Relaxed crystal structures

K2CuBr3 (Pnma), relaxed in r2SCAN+rVV10:
{"group": "Pnma", "cell": {"a": 12.455, "b": 4.256, "c": 13.09}, "sites": [["K", "4c", 0.1773, 0.25, 0.4836], ["K", "4c", 0.5142, 0.25, 0.6774], ["Cu", "4c", 0.2553, 0.25, 0.1964], ["Br", "4c", 0.1309, 0.25, 0.052], ["Br", "4c", 0.4421, 0.25, 0.1376], ["Br", "4c", 0.2773, 0.25, 0.7907]]}

KHgBrCl (I4/mmm), relaxed in r2SCAN+rVV10:
{"group": "I4/mmm", "cell": {"a": 4.409, "c": 24.155}, "sites": [["Hg", "4e", 0, 0, 0.0541], ["Br", "4e", 0, 0, 0.1731], ["K", "4e", 0, 0, 0.3114], ["Cl", "4e", 0, 0, 0.4296]]}

K2GeBr2Cl2 (Pbam), relaxed in r2SCAN+rVV10:
{"group": "Pbam", "cell": {"a": 7.747, "b": 13.186, "c": 4.191}, "sites": [["Ge", "2a", 0, 0, 0], ["K", "4h", 0.0693, 0.3362, 0.5], ["Cl", "4h", 0.2192, 0.044, 0.5], ["Br", "4g", 0.3726, 0.3042, 0]]}

K3InBr2Cl2 (Cmmm), relaxed in r2SCAN+rVV10:
{"group": "Cmmm", "cell": {"a": 9.104, "b": 12.837, "c": 4.528}, "sites": [["In", "2a", 0, 0, 0], ["K", "2b", 0.5, 0, 0], ["K", "4f", 0.25, 0.25, 0.5], ["Br", "4h", 0.2539, 0, 0.5], ["Cl", "4i", 0, 0.2529, 0]]}

RbK3Br4 (Pm-3m), relaxed in r2SCAN+rVV10:
{"group": "Pm-3m", "cell": {"a": 6.629}, "sites": [["Rb", "1a", 0, 0, 0], ["K", "3c", 0, 0.5, 0.5], ["Br", "3d", 0.5, 0, 0], ["Br", "1b", 0.5, 0.5, 0.5]]}
